Relaxed point defects in MgCu2In2S5 (I-42d)

Each is one defect in a periodic cell, named by the atoms that it adds and removes. Nearby atoms may have rearranged, and its site needn't be the most stable one. Unless it was free, the lattice is the bulk crystal's, which may come from another functional.

One S vacancy (Cu32In32Mg16S79, charge -2), loosely relaxed in r2SCAN+rVV10:
159
Lattice="11.0659 0 0 5.533 11.0659 0 2.7665 -2.7665 27.7555" pbc="T T T"
Mg 2.722 2.729 0.006
Mg 8.306 2.728 0.006
Mg 5.526 5.512 0.005
Mg 11.055 5.53 0.019
Mg 13.808 8.292 0.02
Mg 11.01 11.013 0.038
Mg 8.3 8.343 0.088
Mg 5.551 11.055 0.058
S 1.323 1.435 1.433
S 6.863 1.39 1.43
S 4.191 4.064 1.439
S 9.737 4.069 1.431
S 6.827 6.955 1.442
S 15.261 9.599 1.442
S 12.363 6.974 1.457
S 9.688 9.678 1.503
Cu 5.819 3.013 2.55
Cu 11.052 2.72 2.753
In 8.305 5.528 2.827
In 13.833 5.552 2.845
Cu 5.563 8.323 2.81
Cu 11.054 8.372 2.799
In 8.281 -0.07 2.898
In 3.036 0.395 3.143
S 6.953 9.566 4.122
S 9.694 1.524 4.185
S 6.939 3.968 4.221
S 12.426 3.975 4.155
S 9.682 7.072 4.176
S 15.224 7.093 4.188
S 12.393 9.547 4.245
In 5.265 0.361 5.255
In 11.096 -0.057 5.504
Cu 8.288 8.352 5.525
Cu 8.318 2.705 5.607
In 5.537 5.548 5.555
In 11.056 5.544 5.552
Cu 13.812 8.325 5.555
Cu 2.482 2.981 5.803
S 7.084 1.333 6.929
S 4.029 4.126 6.94
S 9.528 4.143 6.932
S 7.1 6.915 6.913
S 12.619 6.9 6.93
S 9.555 9.719 6.86
S 15.071 9.676 6.932
S 12.604 1.332 6.963
In 11.05 8.355 8.223
Cu 2.821 -0.068 8.3
Cu 8.295 -0.022 8.294
In 5.599 2.705 8.285
In 11.06 2.755 8.301
Cu 8.31 5.538 8.303
Cu 13.835 5.511 8.294
In 5.556 8.294 8.285
S 4.159 1.215 9.677
S 9.68 1.219 9.68
S 6.917 4.309 9.677
S 12.449 4.294 9.681
S 15.226 6.747 9.664
S 9.711 6.768 9.657
S 6.921 9.834 9.688
S 12.445 9.831 9.682
In 8.304 2.771 11.034
In 13.846 2.754 11.029
Cu 11.069 5.54 11.045
In 8.32 8.286 11.021
In 13.828 8.284 11.019
Cu 5.536 -0.004 11.062
Cu 11.061 -0.005 11.052
Cu 5.535 5.53 11.055
S 6.854 1.318 12.433
S 12.383 1.314 12.43
S 4.223 4.209 12.434
S 9.759 4.218 12.43
S 6.857 6.848 12.427
S 12.387 6.841 12.435
S 9.755 9.74 12.436
S 15.281 9.733 12.425
Mg 2.768 -0.005 13.858
Mg 8.305 -0.009 13.855
Mg 5.538 2.762 13.865
Mg 11.069 2.764 13.86
Mg 8.304 5.531 13.86
Mg 13.839 5.526 13.864
Mg 11.072 8.293 13.863
Mg 16.603 8.293 13.856
S 6.989 -1.456 15.3
S 12.517 -1.456 15.297
S 4.086 1.445 15.3
S 9.618 1.446 15.297
S 6.987 4.08 15.301
S 12.52 4.076 15.302
S 9.62 6.981 15.302
S 15.154 6.98 15.301
In 5.538 -0.005 16.697
In 11.069 -0.004 16.695
Cu 8.303 2.761 16.674
Cu 13.837 2.761 16.675
In 5.537 5.53 16.7
In 11.07 5.528 16.698
Cu 8.302 8.296 16.673
Cu 13.836 8.294 16.676
S 3.992 -1.391 18.06
S 9.526 -1.39 18.062
S 7.077 1.385 18.061
S 12.609 1.385 18.06
S 9.525 4.14 18.062
S 15.059 4.141 18.062
S 7.077 6.921 18.062
S 12.61 6.918 18.063
Cu 8.3 -0.003 19.44
Cu 13.831 -0.006 19.438
Cu 8.298 5.528 19.44
Cu 13.832 5.527 19.441
In 5.534 2.761 19.452
In 11.066 2.759 19.451
In 11.064 8.294 19.452
In 16.599 8.297 19.452
S 6.92 -1.226 20.82
S 12.454 -1.226 20.824
S 4.141 1.219 20.82
S 9.68 1.215 20.824
S 6.919 4.307 20.823
S 12.453 4.303 20.823
S 15.212 6.75 20.819
S 9.676 6.75 20.822
Cu 5.531 -0.004 22.192
Cu 11.069 -0.003 22.201
In 8.299 2.761 22.212
In 13.826 2.755 22.216
Cu 11.06 5.523 22.195
Cu 16.595 5.527 22.197
In 8.296 8.291 22.215
In 13.829 8.289 22.211
S 4.308 -1.385 23.576
S 9.845 -1.393 23.575
S 6.754 1.376 23.577
S 12.287 1.374 23.593
S 9.842 4.142 23.585
S 15.363 4.152 23.58
S 12.282 6.906 23.576
S 17.823 6.899 23.58
In 8.296 -0.015 24.947
Cu 5.528 2.763 24.948
In 13.83 -0.017 24.965
Cu 11.068 2.765 24.975
In 8.301 5.526 24.968
In 13.81 5.521 24.966
Cu 11.057 8.29 24.956
Cu 16.593 8.283 24.957
S 6.848 -1.461 26.325
S 12.39 -1.489 26.329
S 9.752 1.43 26.335
S 15.276 1.46 26.326
S 6.836 4.068 26.338
S 9.748 6.977 26.337
S 15.265 6.981 26.33
S 12.353 4.092 26.365

One S vacancy (Cu32In32Mg16S79, charge -1, atomic moments summing to 0.6 μB), loosely relaxed in r2SCAN+rVV10:
159
Lattice="11.0659 0 0 5.533 11.0659 0 2.7665 -2.7665 27.7555" pbc="T T T"
Mg 2.737 2.723 0.02
Mg 8.315 2.734 0.008
Mg 5.533 5.527 -0.001
Mg 11.067 5.525 0.005
Mg 13.825 8.301 0.014
Mg 11.021 11.018 0.035
Mg 0.041 -0.002 0.066
Mg 8.315 8.334 0.064
S 1.353 1.418 1.448
S 6.863 1.401 1.434
S 4.201 4.074 1.434
S 9.75 4.076 1.431
S 6.836 6.971 1.433
S 12.38 6.967 1.435
S 15.268 9.615 1.436
S 9.715 9.646 1.482
Cu 5.836 3.044 2.539
Cu 11.068 2.713 2.741
In 8.313 5.542 2.82
In 13.832 5.55 2.849
Cu 5.551 8.325 2.803
Cu 11.081 8.349 2.795
In 8.275 -0.067 2.903
In 3.061 0.32 3.136
S 6.952 9.542 4.128
S 9.698 1.527 4.179
S 6.942 3.983 4.219
S 12.42 3.979 4.164
S 9.692 7.083 4.175
S 15.219 7.095 4.192
S 12.395 9.538 4.252
In 5.234 0.326 5.242
In 11.094 -0.056 5.497
Cu 8.287 8.325 5.53
Cu 8.314 2.703 5.59
In 11.051 5.549 5.565
In 5.536 5.557 5.556
Cu 13.81 8.321 5.571
Cu 2.456 3.031 5.846
S 7.063 1.329 6.9
S 4.029 4.137 6.949
S 9.518 4.141 6.929
S 7.089 6.912 6.933
S 12.607 6.908 6.944
S 9.547 9.7 6.871
S 15.065 9.687 6.935
S 12.593 1.341 6.958
In 11.043 8.349 8.24
Cu 2.815 -0.054 8.291
Cu 8.27 -0.006 8.277
In 5.592 2.7 8.276
In 11.045 2.752 8.304
Cu 8.303 5.528 8.31
Cu 13.829 5.515 8.301
In 5.538 8.3 8.287
S 4.152 1.217 9.675
S 9.668 1.212 9.681
S 6.9 4.303 9.683
S 12.438 4.297 9.683
S 9.704 6.76 9.667
S 15.215 6.753 9.675
S 6.914 9.84 9.681
S 12.437 9.838 9.682
In 8.289 2.768 11.032
In 13.838 2.758 11.026
In 8.31 8.29 11.015
In 13.822 8.296 11.022
Cu 5.528 -0.002 11.065
Cu 11.057 -0.004 11.05
Cu 5.524 5.531 11.064
Cu 11.064 5.538 11.062
S 6.849 1.314 12.443
S 12.379 1.315 12.433
S 4.213 4.207 12.441
S 9.748 4.208 12.436
S 6.855 6.85 12.432
S 12.385 6.847 12.442
S 9.747 9.74 12.438
S 15.278 9.738 12.434
Mg 2.762 -0.006 13.859
Mg 8.301 -0.007 13.865
Mg 5.532 2.762 13.869
Mg 11.066 2.762 13.865
Mg 8.299 5.53 13.862
Mg 13.834 5.529 13.867
Mg 11.065 8.295 13.866
Mg 16.601 8.293 13.858
S 6.983 -1.456 15.314
S 12.515 -1.457 15.311
S 4.08 1.444 15.311
S 9.617 1.445 15.313
S 6.984 4.079 15.313
S 12.516 4.077 15.312
S 9.617 6.977 15.313
S 15.152 6.981 15.312
In 5.532 -0.004 16.696
In 11.066 -0.008 16.696
Cu 8.3 2.761 16.685
Cu 13.834 2.762 16.684
In 5.534 5.53 16.697
In 11.066 5.527 16.698
Cu 8.301 8.294 16.684
Cu 13.833 8.293 16.686
S 3.996 -1.394 18.071
S 9.529 -1.393 18.071
S 7.072 1.38 18.071
S 12.607 1.379 18.068
S 9.529 4.139 18.071
S 15.061 4.142 18.069
S 7.075 6.914 18.071
S 12.607 6.911 18.071
Cu 8.302 -0.005 19.446
Cu 13.832 -0.009 19.443
In 11.068 2.757 19.45
Cu 8.299 5.524 19.444
Cu 13.832 5.524 19.448
In 5.533 2.761 19.451
In 11.069 8.293 19.451
In 16.6 8.291 19.452
S 6.924 -1.235 20.819
S 12.452 -1.233 20.819
S 4.143 1.222 20.818
S 9.679 1.224 20.823
S 6.918 4.3 20.821
S 12.453 4.295 20.822
S 9.679 6.754 20.818
S 15.213 6.752 20.821
Cu 5.534 -0.006 22.178
Cu 11.068 -0.004 22.189
In 8.3 2.766 22.21
In 13.828 2.755 22.215
Cu 11.064 5.525 22.185
Cu 16.597 5.525 22.193
In 8.298 8.293 22.206
In 13.835 8.291 22.212
S 4.311 -1.387 23.564
S 9.844 -1.388 23.568
S 6.759 1.373 23.565
S 12.296 1.366 23.58
S 9.84 4.147 23.572
S 15.365 4.149 23.572
S 12.291 6.904 23.568
S 17.827 6.905 23.568
In 8.3 -0.009 24.95
Cu 5.533 2.76 24.937
Cu 11.07 2.763 24.949
Cu 11.064 8.291 24.943
Cu 16.607 8.297 24.948
In 13.843 -0.016 24.967
In 8.308 5.54 24.962
In 13.825 5.527 24.966
S 6.853 -1.46 26.316
S 12.402 -1.484 26.33
S 9.759 1.436 26.324
S 15.296 1.45 26.318
S 6.846 4.078 26.317
S 12.366 4.081 26.336
S 9.759 6.981 26.328
S 15.281 6.991 26.319

One Cu vacancy (Cu31In32Mg16S80, charge -1), relaxed in r2SCAN+rVV10:
159
Lattice="11.0659 0 0 5.533 11.0659 0 2.7665 -2.7665 27.7555" pbc="T T T"
Mg 5.533 0 0.01
Mg 11.065 0 0.007
Mg 2.767 2.766 0.006
Mg 8.3 2.766 0.007
Mg 5.533 5.534 0.007
Mg 11.066 5.533 0.009
Mg 8.3 8.299 0.007
Mg 13.833 8.299 0.007
S 1.318 1.446 1.436
S 6.853 1.446 1.439
S 4.216 4.085 1.436
S 9.748 4.084 1.438
S 6.853 6.978 1.437
S 12.386 6.979 1.437
S 9.747 9.618 1.439
S 15.283 9.618 1.438
In 2.762 -0.002 2.847
In 8.304 0.001 2.847
Cu 5.534 2.766 2.809
Cu 11.066 2.764 2.81
In 8.3 5.531 2.847
In 13.833 5.531 2.845
Cu 5.536 8.298 2.809
Cu 11.068 8.298 2.808
S 4.157 1.538 4.192
S 9.693 1.538 4.198
S 6.91 3.992 4.194
S 12.443 3.992 4.193
S 9.693 7.069 4.194
S 15.225 7.07 4.193
S 6.908 9.525 4.198
S 12.444 9.526 4.192
In 5.535 0 5.592
In 11.068 0 5.607
Cu 2.766 2.764 5.57
Cu 8.302 2.767 5.573
In 5.537 5.535 5.595
In 11.067 5.529 5.596
Cu 8.301 8.296 5.57
Cu 13.836 8.3 5.568
S 7.07 1.39 6.943
S 12.613 1.389 6.946
S 3.991 4.146 6.941
S 9.529 4.146 6.945
S 7.073 6.92 6.945
S 12.609 6.92 6.943
S 9.531 9.674 6.94
S 15.054 9.676 6.944
Cu 2.745 -0.042 8.324
Cu 8.321 0.034 8.328
In 5.529 2.766 8.342
Cu 8.301 5.532 8.321
Cu 13.833 5.532 8.318
In 11.07 8.299 8.343
In 11.04 2.735 8.356
In 5.561 8.331 8.357
S 4.143 1.222 9.682
S 9.703 1.205 9.706
S 6.916 4.309 9.696
S 12.451 4.298 9.68
S 9.683 6.756 9.696
S 15.213 6.767 9.68
S 12.455 9.843 9.684
S 6.897 9.857 9.705
In 8.329 2.734 11.022
In 8.273 8.332 11.02
Cu 5.531 0 11.066
In 13.794 2.729 11.08
Cu 5.529 5.547 11.066
Cu 11.07 5.518 11.067
In 13.873 8.336 11.08
S 6.849 1.322 12.44
S 12.368 1.299 12.429
S 4.213 4.212 12.428
S 9.746 4.208 12.441
S 6.853 6.856 12.441
S 12.387 6.854 12.427
S 9.751 9.741 12.441
S 15.297 9.766 12.431
Mg 2.749 0.021 13.843
Mg 8.318 -0.022 13.844
Mg 11.088 2.741 13.842
Mg 16.576 8.322 13.844
Mg 5.532 2.769 13.858
Mg 8.3 5.532 13.856
Mg 13.832 5.533 13.858
Mg 11.066 8.294 13.859
S 6.983 -1.456 15.312
S 12.524 -1.458 15.312
S 4.083 1.454 15.313
S 9.608 1.457 15.313
S 6.986 4.079 15.314
S 12.517 4.079 15.311
S 9.613 6.983 15.314
S 15.148 6.984 15.312
In 5.533 -0.002 16.674
In 11.066 -0.001 16.664
Cu 8.301 2.765 16.683
Cu 13.834 2.767 16.677
In 5.533 5.534 16.679
In 11.068 5.53 16.678
Cu 8.3 8.299 16.681
Cu 13.833 8.297 16.677
S 3.997 -1.382 18.065
S 9.53 -1.382 18.06
S 7.068 1.38 18.065
S 12.602 1.381 18.06
S 9.529 4.152 18.067
S 15.062 4.151 18.066
S 7.07 6.915 18.067
S 12.602 6.915 18.066
Cu 8.301 -0.002 19.43
Cu 13.831 0.001 19.43
In 5.531 2.764 19.429
In 11.067 2.763 19.426
Cu 8.299 5.533 19.435
Cu 13.832 5.532 19.433
In 11.065 8.3 19.428
In 16.597 8.301 19.426
S 6.917 -1.225 20.811
S 12.449 -1.225 20.81
S 4.147 1.225 20.812
S 9.681 1.225 20.812
S 6.915 4.306 20.813
S 12.448 4.306 20.811
S 9.681 6.76 20.812
S 15.215 6.76 20.811
Cu 5.532 -0.001 22.18
Cu 11.065 -0.001 22.18
In 8.299 2.766 22.185
In 13.831 2.766 22.184
Cu 11.065 5.533 22.18
Cu 16.598 5.534 22.18
In 8.298 8.3 22.183
In 13.832 8.299 22.183
S 4.306 -1.385 23.561
S 9.839 -1.385 23.562
S 6.757 1.384 23.562
S 12.29 1.384 23.561
S 9.84 4.149 23.561
S 15.372 4.149 23.561
S 12.291 6.917 23.561
S 17.824 6.918 23.562
In 8.299 0.001 24.931
In 13.832 0.001 24.93
Cu 5.531 2.767 24.943
Cu 11.064 2.766 24.943
In 8.299 5.533 24.93
In 13.831 5.534 24.931
Cu 11.065 8.299 24.943
Cu 16.597 8.299 24.943
S 6.851 -1.453 26.317
S 12.383 -1.452 26.316
S 9.748 1.451 26.318
S 15.281 1.452 26.318
S 6.851 4.081 26.317
S 12.383 4.08 26.317
S 9.748 6.984 26.318
S 15.281 6.984 26.319

One Mg vacancy (Cu32In32Mg15S80, charge -2), loosely relaxed in r2SCAN+rVV10:
159
Lattice="11.0659 0 0 5.533 11.0659 0 2.7665 -2.7665 27.7555" pbc="T T T"
Mg 5.535 -0.001 0.015
Mg 2.687 2.706 0.029
Mg 13.914 8.362 0.028
S 1.221 1.388 1.359
S 6.855 1.449 1.446
S 4.204 4.068 1.412
S 9.765 4.078 1.432
S 6.834 6.988 1.429
S 12.395 6.999 1.41
S 9.743 9.617 1.446
S 15.378 9.68 1.359
In 8.387 -0.057 2.71
In 2.677 0.057 2.711
Cu 5.479 8.34 2.748
Cu 11.125 2.727 2.752
Cu 5.522 2.761 2.789
In 8.299 5.533 2.762
In 13.834 5.534 2.779
Cu 11.078 8.306 2.789
S 4.131 1.527 4.164
S 9.678 1.54 4.17
S 6.914 4.001 4.168
S 12.448 3.997 4.168
S 9.686 7.066 4.168
S 15.219 7.072 4.168
S 6.92 9.525 4.17
S 12.466 9.539 4.165
In 5.532 0 5.486
In 11.067 0 5.495
Cu 2.766 2.765 5.527
Cu 8.296 2.761 5.525
In 5.528 5.533 5.518
In 11.069 5.532 5.519
Cu 8.303 8.304 5.525
Cu 13.835 8.301 5.527
S 7.07 1.375 6.918
S 12.608 1.378 6.922
S 3.988 4.149 6.926
S 9.521 4.152 6.922
S 7.076 6.914 6.921
S 12.61 6.916 6.925
S 9.528 9.689 6.918
S 15.059 9.688 6.921
Cu 2.767 -0.002 8.292
Cu 8.298 0 8.291
In 5.534 2.759 8.272
In 11.065 2.762 8.268
Cu 8.298 5.533 8.294
Cu 13.831 5.533 8.296
In 5.534 8.304 8.27
In 11.066 8.306 8.272
S 4.154 1.226 9.681
S 9.687 1.227 9.679
S 6.909 4.303 9.679
S 12.44 4.304 9.679
S 9.689 6.761 9.677
S 15.224 6.761 9.677
S 6.911 9.839 9.682
S 12.444 9.84 9.683
In 8.299 2.765 11.033
In 13.83 2.766 11.033
In 8.301 8.299 11.033
In 13.835 8.299 11.032
Cu 5.532 0.001 11.064
Cu 11.065 0.001 11.063
Cu 5.533 5.532 11.063
Cu 11.064 5.534 11.063
S 6.851 1.321 12.442
S 12.384 1.321 12.442
S 4.214 4.211 12.441
S 9.747 4.212 12.441
S 6.851 6.853 12.441
S 12.385 6.854 12.439
S 9.749 9.744 12.442
S 15.281 9.745 12.442
Mg 2.767 -0.001 13.876
Mg 8.3 0 13.877
Mg 5.532 2.766 13.878
Mg 11.066 2.767 13.878
Mg 8.299 5.532 13.877
Mg 13.832 5.532 13.876
Mg 11.067 8.298 13.878
Mg 16.599 8.299 13.878
S 6.981 -1.449 15.314
S 12.513 -1.448 15.313
S 4.085 1.448 15.313
S 9.619 1.448 15.314
S 6.98 4.085 15.314
S 12.513 4.086 15.315
S 9.619 6.979 15.314
S 15.151 6.98 15.313
In 5.533 0 16.72
In 11.067 0 16.722
Cu 8.302 2.767 16.687
Cu 13.833 2.766 16.687
In 5.533 5.534 16.722
In 11.066 5.533 16.725
Cu 8.301 8.299 16.686
Cu 13.834 8.299 16.689
S 3.995 -1.39 18.072
S 9.53 -1.39 18.074
S 7.071 1.39 18.07
S 12.603 1.391 18.073
S 9.529 4.142 18.075
S 15.061 4.143 18.072
S 7.072 6.924 18.071
S 12.603 6.923 18.074
Cu 8.303 0.004 19.454
Cu 13.832 0 19.453
In 5.534 2.766 19.48
In 11.067 2.767 19.486
Cu 8.301 5.536 19.453
Cu 13.831 5.531 19.454
In 11.061 8.297 19.484
In 16.604 8.302 19.485
S 6.923 -1.225 20.823
S 12.458 -1.224 20.831
S 4.147 1.225 20.827
S 9.674 1.231 20.834
S 6.922 4.308 20.826
S 12.46 4.303 20.834
S 9.675 6.759 20.833
S 15.21 6.759 20.824
Cu 5.53 -0.005 22.212
Cu 11.068 0.004 22.217
Cu 11.066 5.529 22.217
Cu 16.604 5.538 22.212
In 13.832 8.299 22.243
In 13.826 2.748 22.255
In 8.305 2.782 22.256
In 8.3 8.3 22.265
S 4.314 -1.377 23.583
S 9.842 -1.383 23.58
S 6.768 1.375 23.577
S 12.305 1.364 23.595
S 9.83 4.167 23.593
S 15.366 4.156 23.574
S 12.293 6.915 23.58
S 17.821 6.91 23.583
In 13.779 -0.094 25.047
In 8.305 -0.005 24.984
Cu 5.533 2.766 24.951
Cu 11.066 2.765 24.955
In 13.829 5.537 24.982
In 8.356 5.627 25.044
Cu 11.024 8.237 25
Cu 16.643 8.361 24.999
S 6.846 -1.459 26.322
S 9.773 1.439 26.342
S 15.28 1.449 26.306
S 6.853 4.086 26.304
S 12.361 4.093 26.339
S 15.288 6.992 26.319
S 12.455 -1.553 26.397
S 9.679 7.086 26.397
Mg 11.132 -0.084 27.724
Mg 8.292 2.767 27.743
Mg 13.838 2.765 27.745
Mg 11.002 5.615 27.721

One Mg vacancy (Cu32In32Mg15S80, charge -1, atomic moments summing to 0.9 μB), relaxed in r2SCAN+rVV10:
159
Lattice="11.0659 0 0 5.533 11.0659 0 2.7665 -2.7665 27.7555" pbc="T T T"
Mg 5.534 -0.002 0.023
Mg 2.68 2.704 0.023
Mg 13.923 8.364 0.021
S 1.208 1.382 1.357
S 6.857 1.452 1.446
S 4.203 4.058 1.407
S 9.77 4.078 1.431
S 6.83 6.988 1.428
S 12.397 7.009 1.405
S 9.741 9.613 1.446
S 15.391 9.686 1.357
In 8.393 -0.051 2.711
In 2.673 0.049 2.71
Cu 11.131 2.72 2.76
Cu 5.522 2.76 2.793
In 8.299 5.533 2.763
In 13.833 5.534 2.768
Cu 5.47 8.345 2.757
Cu 11.078 8.305 2.794
S 4.124 1.525 4.157
S 9.679 1.545 4.174
S 6.915 3.999 4.166
S 12.452 3.997 4.165
S 9.685 7.067 4.166
S 15.214 7.071 4.166
S 6.92 9.519 4.174
S 12.474 9.541 4.158
In 5.532 -0.001 5.49
In 11.066 -0.001 5.507
Cu 2.767 2.766 5.532
Cu 8.295 2.763 5.531
In 5.532 5.533 5.525
In 11.064 5.531 5.524
Cu 8.304 8.302 5.531
Cu 13.832 8.3 5.532
S 7.067 1.375 6.912
S 12.609 1.376 6.919
S 3.987 4.152 6.919
S 9.521 4.152 6.92
S 7.077 6.913 6.919
S 12.611 6.912 6.918
S 9.53 9.689 6.913
S 15.056 9.688 6.919
Cu 2.769 -0.004 8.292
Cu 8.294 0.001 8.291
In 5.534 2.76 8.277
In 11.066 2.762 8.278
Cu 8.298 5.532 8.295
Cu 13.831 5.532 8.297
In 5.533 8.304 8.278
In 11.066 8.305 8.278
S 4.154 1.226 9.675
S 9.686 1.226 9.674
S 6.907 4.304 9.675
S 12.441 4.306 9.675
S 9.69 6.76 9.672
S 15.224 6.759 9.673
S 6.911 9.839 9.677
S 12.444 9.84 9.678
In 8.298 2.766 11.036
In 13.83 2.766 11.037
In 8.302 8.298 11.036
In 13.834 8.298 11.036
Cu 5.532 0.001 11.062
Cu 11.064 0 11.06
Cu 5.532 5.532 11.062
Cu 11.064 5.533 11.061
S 6.851 1.319 12.439
S 12.382 1.319 12.438
S 4.214 4.212 12.437
S 9.747 4.212 12.436
S 6.851 6.853 12.436
S 12.384 6.853 12.436
S 9.75 9.745 12.438
S 15.282 9.745 12.437
Mg 2.766 -0.001 13.875
Mg 8.3 -0.001 13.876
Mg 5.533 2.766 13.877
Mg 11.065 2.766 13.877
Mg 8.299 5.532 13.876
Mg 13.832 5.533 13.876
Mg 11.066 8.298 13.877
Mg 16.599 8.299 13.877
S 6.981 -1.45 15.316
S 12.513 -1.449 15.316
S 4.084 1.448 15.315
S 9.618 1.448 15.316
S 6.981 4.084 15.316
S 12.514 4.084 15.316
S 9.618 6.98 15.316
S 15.151 6.981 15.316
In 5.533 0 16.714
In 11.066 0 16.716
Cu 8.301 2.767 16.689
Cu 13.833 2.765 16.689
In 5.533 5.533 16.716
In 11.066 5.532 16.716
Cu 8.301 8.299 16.688
Cu 13.834 8.298 16.691
S 3.993 -1.388 18.076
S 9.528 -1.389 18.078
S 7.072 1.39 18.075
S 12.604 1.39 18.077
S 9.527 4.144 18.079
S 15.06 4.144 18.076
S 7.073 6.922 18.076
S 12.604 6.922 18.077
Cu 8.303 0.005 19.458
Cu 13.833 0.001 19.457
In 5.535 2.767 19.471
In 11.066 2.766 19.476
Cu 8.301 5.535 19.459
Cu 13.831 5.531 19.458
In 11.063 8.297 19.474
In 16.604 8.302 19.473
S 6.921 -1.223 20.828
S 12.454 -1.221 20.835
S 4.149 1.224 20.834
S 9.676 1.23 20.838
S 6.92 4.31 20.834
S 12.458 4.305 20.838
S 9.679 6.757 20.837
S 15.212 6.758 20.829
Cu 5.531 -0.005 22.221
Cu 11.068 0.006 22.225
In 13.826 2.749 22.245
In 8.306 2.782 22.246
Cu 11.067 5.53 22.225
Cu 16.604 5.54 22.221
In 8.301 8.301 22.247
In 13.832 8.3 22.228
S 4.312 -1.381 23.585
S 9.841 -1.385 23.582
S 6.769 1.377 23.582
S 12.303 1.368 23.599
S 9.832 4.164 23.598
S 15.367 4.156 23.58
S 12.294 6.919 23.582
S 17.824 6.916 23.584
In 13.776 -0.091 25.039
In 8.304 -0.006 24.979
Cu 5.535 2.766 24.958
Cu 11.067 2.765 24.965
In 13.832 5.541 24.978
In 8.358 5.626 25.035
Cu 11.027 8.238 25.004
Cu 16.643 8.362 25.003
S 6.845 -1.464 26.324
S 9.774 1.435 26.34
S 15.276 1.451 26.304
S 6.858 4.085 26.301
S 12.361 4.099 26.337
S 15.291 6.999 26.322
S 12.461 -1.558 26.398
S 9.673 7.093 26.397
Mg 11.135 -0.084 27.723
Mg 8.293 2.761 27.742
Mg 13.837 2.772 27.743
Mg 10.999 5.617 27.72

One In vacancy (Cu32In31Mg16S80, charge -3), loosely relaxed in r2SCAN+rVV10:
159
Lattice="11.0659 0 0 5.533 11.0659 0 2.7665 -2.7665 27.7555" pbc="T T T"
Mg 5.539 5.536 0.048
Mg 11.069 5.533 0.049
Mg 5.537 0.002 0.108
Mg 11.07 0.002 0.091
Mg 2.771 2.745 0.071
Mg 8.304 2.756 0.076
Mg 8.302 8.313 0.074
Mg 13.835 8.325 0.07
S 4.22 4.094 1.443
S 9.756 4.095 1.449
S 12.384 6.98 1.444
S 6.902 1.415 1.475
S 1.327 1.451 1.463
S 6.848 6.977 1.45
S 15.276 9.622 1.462
S 9.704 9.655 1.473
Cu 5.556 2.753 2.804
Cu 11.048 8.318 2.806
Cu 10.989 2.705 2.865
In 8.301 5.534 2.879
In 13.834 5.535 2.9
Cu 5.616 8.372 2.865
In 2.621 -0.076 3.026
In 8.45 0.08 3.027
S 4.162 1.541 4.17
S 6.906 3.995 4.207
S 12.447 3.97 4.183
S 9.697 7.073 4.206
S 15.227 7.098 4.183
S 12.444 9.53 4.171
S 9.822 1.481 4.34
S 6.781 9.593 4.34
In 5.534 0 5.549
Cu 8.353 2.726 5.499
Cu 8.246 8.34 5.496
Cu 2.727 2.699 5.605
In 11.059 5.491 5.574
In 5.544 5.574 5.579
Cu 13.879 8.367 5.6
S 12.559 1.255 6.8
S 15.103 9.817 6.798
S 7.078 1.388 6.928
S 3.978 4.16 6.909
S 12.62 6.91 6.906
S 9.52 9.68 6.93
S 9.516 4.136 6.955
S 7.086 6.935 6.957
In 11.15 2.621 8.12
In 5.445 8.448 8.117
Cu 8.323 -0.065 8.234
Cu 2.739 0.067 8.234
In 5.516 2.76 8.248
In 11.081 8.307 8.248
Cu 8.299 5.533 8.303
Cu 13.832 5.537 8.303
S 9.684 1.214 9.645
S 12.404 4.286 9.637
S 15.261 6.783 9.638
S 6.911 9.853 9.646
S 4.16 1.219 9.679
S 6.896 4.304 9.677
S 9.7 6.764 9.675
S 12.434 9.851 9.681
Cu 11.063 0.001 11.017
In 8.329 2.759 10.957
In 13.811 2.776 10.955
Cu 5.52 5.544 11.037
Cu 11.075 5.523 11.036
In 8.267 8.308 10.955
In 13.852 8.293 10.953
Cu 5.529 -0.001 11.062
S 6.867 1.332 12.431
S 12.382 1.326 12.426
S 4.201 4.208 12.423
S 9.745 4.214 12.436
S 6.852 6.852 12.436
S 12.398 6.858 12.421
S 9.729 9.731 12.433
S 15.28 9.741 12.427
Mg 2.762 0.003 13.826
Mg 8.302 -0.002 13.827
Mg 5.531 2.768 13.822
Mg 11.066 2.765 13.833
Mg 8.299 5.533 13.836
Mg 13.832 5.533 13.831
Mg 11.066 8.295 13.822
Mg 16.597 8.3 13.833
S 6.987 -1.458 15.3
S 12.52 -1.455 15.306
S 4.081 1.455 15.301
S 9.613 1.452 15.307
S 6.984 4.075 15.306
S 12.52 4.077 15.307
S 9.616 6.988 15.306
S 15.146 6.986 15.308
In 5.535 -0.001 16.661
In 11.068 -0.001 16.668
Cu 8.301 2.766 16.677
Cu 13.836 2.765 16.677
In 5.535 5.531 16.669
In 11.068 5.533 16.669
Cu 8.302 8.3 16.677
Cu 13.833 8.299 16.677
S 4.002 -1.38 18.064
S 9.533 -1.382 18.065
S 7.067 1.38 18.063
S 12.602 1.382 18.065
S 15.066 4.149 18.066
S 9.533 4.15 18.066
S 7.069 6.915 18.065
S 12.601 6.915 18.066
Cu 8.301 0.001 19.44
Cu 13.835 0 19.441
In 5.535 2.764 19.442
In 11.068 2.765 19.443
Cu 8.3 5.532 19.441
Cu 13.834 5.532 19.441
In 11.067 8.3 19.443
In 16.601 8.298 19.443
S 6.921 -1.229 20.82
S 12.455 -1.23 20.819
S 4.148 1.231 20.822
S 9.68 1.231 20.82
S 6.921 4.301 20.821
S 12.454 4.301 20.821
S 9.68 6.764 20.82
S 15.214 6.763 20.82
Cu 5.536 0.002 22.199
Cu 11.07 0.002 22.196
In 8.3 2.765 22.226
In 13.834 2.768 22.225
Cu 11.067 5.533 22.196
Cu 16.601 5.533 22.198
In 8.302 8.301 22.224
In 13.834 8.301 22.222
S 4.308 -1.378 23.576
S 9.842 -1.378 23.572
S 6.769 1.374 23.58
S 12.303 1.375 23.578
S 9.836 4.158 23.576
S 15.369 4.159 23.578
S 12.297 6.911 23.572
S 17.831 6.911 23.575
In 8.307 -0.006 24.997
In 13.838 -0.004 24.997
Cu 5.537 2.767 24.96
Cu 11.07 2.767 24.958
In 8.302 5.539 24.996
In 13.834 5.542 24.996
Cu 11.073 8.3 24.965
Cu 16.603 8.301 24.965
S 6.86 -1.466 26.34
S 12.386 -1.46 26.337
S 9.766 1.454 26.335
S 15.3 1.453 26.336
S 6.84 4.084 26.336
S 12.375 4.082 26.335
S 9.754 6.996 26.336
S 15.281 7.004 26.339
